Relaxed point defects in Pb5Zr2Ti3O15 (Pmm2)

Each is one defect in a periodic cell, named by the atoms that it adds and removes. Nearby atoms may have rearranged, and its site needn't be the most stable one. Unless it was free, the lattice is the bulk crystal's, which may come from another functional.

O in place of one Zr atom (O76Pb25Ti15Zr9, charge -6), relaxed in r2SCAN:
125
Lattice="7.9716 0 -4.3564 3.9858 0 8.7128 3.9858 -19.7474 0" pbc="T T T"
O 9.85 -11.757 -2.883
O 9.934 -7.986 -2.918
O 7.932 -13.65 -2.815
O 7.928 -9.843 -2.841
O 7.949 -6.134 -2.797
O 7.958 -2.274 -2.755
O 11.887 -17.533 -2.666
O 9.874 -15.577 -2.602
O 9.959 -19.715 -2.464
Ti 9.92 -9.876 -2.46
Zr 5.956 -2.011 -2.474
Ti 9.927 -6.077 -2.426
Ti 5.98 -6.04 -2.438
Ti 9.943 -13.684 -2.289
Zr 9.853 -17.704 -2.15
Pb 12.441 -15.993 -0.68
O 5.881 -13.651 -0.677
O 9.918 -9.876 -0.699
O 5.944 -9.845 -0.7
O 5.971 -6.086 -0.668
O 9.936 -6.107 -0.658
O 5.666 -17.455 -0.637
O 9.889 -13.536 -0.537
O 2.003 -2.332 -0.51
O 5.891 -2.238 -0.479
Pb 12.314 -19.568 -0.353
O 8.634 -17.868 -0.431
O 9.971 -2.213 -0.396
O 10.969 -17.736 -0.29
Pb 3.945 -7.939 -0.062
Pb 3.937 -4.026 -0.121
Pb 3.879 -0.253 -0.125
Pb 3.892 -11.854 -0.034
Pb 7.965 -11.811 -0.04
Pb 11.924 -11.801 -0.048
Pb 7.93 -7.937 -0.049
Pb 7.913 -4.068 0.026
Pb 3.964 -15.789 0.109
Pb 4.292 -19.2 0.206
Pb 7.484 -15.965 0.224
O 5.903 -11.719 1.424
O 5.939 -7.978 1.446
O 9.96 -15.578 1.475
O 9.919 -11.741 1.469
O 3.931 -9.87 1.522
O 7.93 -9.862 1.537
O 11.935 -9.873 1.546
O 9.939 -7.987 1.46
O 1.957 -4.245 1.525
Zr 9.934 -17.659 1.555
O 7.9 -13.59 1.63
O 11.951 -13.568 1.58
O 3.961 -6.123 1.564
O 7.938 -6.127 1.551
O 5.993 -4.198 1.581
O 9.907 -4.21 1.556
O 3.973 -2.346 1.579
O 7.945 -2.24 1.595
O 2.084 -0.161 1.64
O 5.752 -0.036 1.556
O 5.741 -15.379 1.659
O 3.853 -13.516 1.688
O 9.847 0 1.745
Ti 10 -13.766 1.805
Ti 5.932 -9.851 1.895
Ti 9.927 -9.881 1.914
Ti 9.91 -6.059 1.936
Ti 5.913 -6.048 1.938
Zr 13.962 -17.642 1.984
Ti 6.012 -13.574 1.993
Zr 1.977 -2.164 1.99
Zr 5.965 -2.051 1.953
Zr 9.953 -1.995 1.952
O 7.964 -17.348 2.101
O 11.929 -17.733 2.188
Pb 7.722 -19.035 3.58
O 9.954 -13.741 3.603
O 13.896 -13.655 3.648
O 5.941 -9.87 3.654
O 9.935 -9.856 3.675
O 5.929 -6.127 3.699
O 9.922 -6.107 3.701
O 6.013 -13.549 3.778
O 9.908 -17.964 3.855
O 9.947 -2.195 3.939
O 5.966 -2.075 3.933
Pb 11.862 -19.285 3.969
O 14.17 -17.715 3.979
O 5.77 -17.815 4.159
Pb 8.071 -15.517 4.208
Pb 12.006 -15.529 4.337
Pb 7.952 -11.777 4.306
Pb 11.933 -11.818 4.3
Pb 3.947 -7.942 4.32
Pb 7.944 -7.937 4.308
Pb 11.914 -7.933 4.298
Pb 11.962 -3.971 4.266
Pb 3.922 -4.099 4.39
Pb 7.99 -4.063 4.352
O 11.954 -17.602 5.624
O 7.953 -17.598 5.722
O 9.975 -15.567 5.763
O 9.948 -11.772 5.821
O 6 -11.745 5.837
O 5.949 -7.984 5.817
O 9.928 -7.976 5.808
O 5.95 -4.216 5.83
O 5.98 -15.58 5.92
O 7.979 -13.655 5.855
O 7.95 -9.853 5.885
O 3.944 -6.098 5.899
O 7.948 -6.1 5.895
O 9.949 -4.208 5.882
O 3.954 -2.35 6.025
O 7.949 -2.333 5.982
Zr 9.925 -17.713 6.091
Ti 5.905 -13.715 6.228
Zr 5.938 -2.004 6.197
O 10.08 -19.74 6.27
Ti 9.918 -13.683 6.287
Ti 5.944 -9.876 6.272
Ti 9.934 -9.861 6.258
Ti 5.963 -6.047 6.261
O 5.945 -9.873 8.034
O 5.961 -6.081 8.027

O in place of one Zr atom (O76Pb25Ti15Zr9, charge -5, atomic moments summing to 0.9 μB), loosely relaxed in r2SCAN:
125
Lattice="7.9716 0 -4.3564 3.9858 0 8.7128 3.9858 -19.7474 0" pbc="T T T"
O 9.866 -11.763 -2.894
O 9.943 -7.984 -2.913
O 7.935 -13.656 -2.82
O 7.933 -9.852 -2.841
O 7.956 -6.132 -2.802
O 7.969 -2.222 -2.767
O 11.879 -17.504 -2.682
O 9.888 -15.568 -2.64
O 9.922 -19.696 -2.475
Ti 9.922 -9.873 -2.462
Zr 5.958 -2.001 -2.484
Ti 9.931 -6.069 -2.428
Ti 5.989 -6.037 -2.44
Ti 9.937 -13.68 -2.308
Zr 9.861 -17.684 -2.183
Pb 12.43 -16.063 -0.693
O 5.915 -13.733 -0.657
O 9.921 -9.881 -0.701
O 5.948 -9.84 -0.694
O 5.98 -6.078 -0.67
O 9.939 -6.102 -0.662
O 5.693 -17.424 -0.633
O 9.894 -13.543 -0.558
O 2.053 -2.285 -0.507
O 5.878 -2.208 -0.487
O 8.607 -17.716 -0.402
O 9.99 -2.17 -0.397
Pb 12.271 -19.651 -0.263
O 10.924 -17.8 -0.302
Pb 7.972 -11.822 -0.052
Pb 11.923 -11.79 -0.05
Pb 3.949 -7.933 -0.061
Pb 3.95 -4.036 -0.124
Pb 3.885 -0.297 -0.123
Pb 3.883 -11.83 -0.039
Pb 7.933 -7.934 -0.049
Pb 7.912 -4.075 0.032
Pb 3.9 -15.743 0.077
Pb 4.326 -19.186 0.224
Pb 7.369 -16.082 0.377
O 9.955 -15.591 1.441
O 5.921 -11.724 1.423
O 9.893 -11.755 1.462
O 3.937 -9.881 1.515
O 7.931 -9.857 1.535
O 11.931 -9.887 1.544
O 5.936 -7.971 1.45
O 9.942 -7.987 1.468
O 1.958 -4.228 1.528
O 9.896 -4.203 1.549
O 5.737 -0.023 1.548
Zr 9.947 -17.654 1.594
O 7.874 -13.671 1.575
O 11.946 -13.576 1.571
O 3.965 -6.107 1.559
O 7.939 -6.121 1.551
O 6 -4.184 1.584
O 3.982 -2.315 1.551
O 7.947 -2.204 1.579
O 2.136 -0.146 1.615
O 5.729 -15.424 1.669
O 3.873 -13.542 1.654
Ti 10.006 -13.778 1.777
O 9.838 -0.005 1.764
Ti 9.923 -9.885 1.911
Ti 5.943 -9.842 1.893
Ti 9.912 -6.058 1.936
Ti 5.916 -6.042 1.941
Zr 13.966 -17.64 1.982
Ti 5.99 -13.558 1.977
Zr 1.986 -2.155 1.989
Zr 5.971 -2.044 1.96
Zr 9.963 -2.008 1.965
O 11.928 -17.731 2.179
O 7.955 -17.335 2.161
Pb 7.703 -19.071 3.609
O 9.939 -13.753 3.576
O 13.891 -13.665 3.644
O 5.944 -9.866 3.652
O 9.933 -9.871 3.674
O 5.928 -6.124 3.701
O 9.93 -6.1 3.701
O 6.012 -13.549 3.751
O 9.915 -17.969 3.853
O 9.951 -2.191 3.947
O 5.962 -2.051 3.936
Pb 11.903 -19.293 3.989
O 14.151 -17.714 3.986
O 5.741 -17.861 4.169
Pb 8.061 -15.493 4.205
Pb 11.99 -15.512 4.319
Pb 7.964 -11.772 4.317
Pb 11.921 -11.809 4.3
Pb 3.949 -7.94 4.322
Pb 7.946 -7.938 4.314
Pb 11.916 -7.931 4.299
Pb 11.967 -3.972 4.277
Pb 3.929 -4.108 4.396
Pb 7.995 -4.078 4.36
O 11.954 -17.586 5.632
O 7.949 -17.608 5.72
O 9.969 -15.563 5.747
O 5.997 -11.751 5.829
O 9.951 -11.782 5.841
O 5.947 -7.984 5.826
O 9.934 -7.978 5.812
O 5.955 -4.212 5.829
O 5.981 -15.582 5.908
O 7.981 -13.65 5.877
O 7.952 -9.861 5.888
O 3.944 -6.088 5.899
O 7.954 -6.093 5.897
O 9.971 -4.199 5.881
O 3.963 -2.355 6.042
O 7.955 -2.329 5.972
Zr 9.926 -17.708 6.072
Ti 5.901 -13.714 6.225
Zr 5.947 -1.997 6.189
O 10.084 -19.729 6.275
Ti 9.921 -13.701 6.302
Ti 5.944 -9.879 6.272
Ti 9.937 -9.863 6.265
Ti 5.964 -6.044 6.264
O 5.95 -9.886 8.034
O 5.963 -6.073 8.029
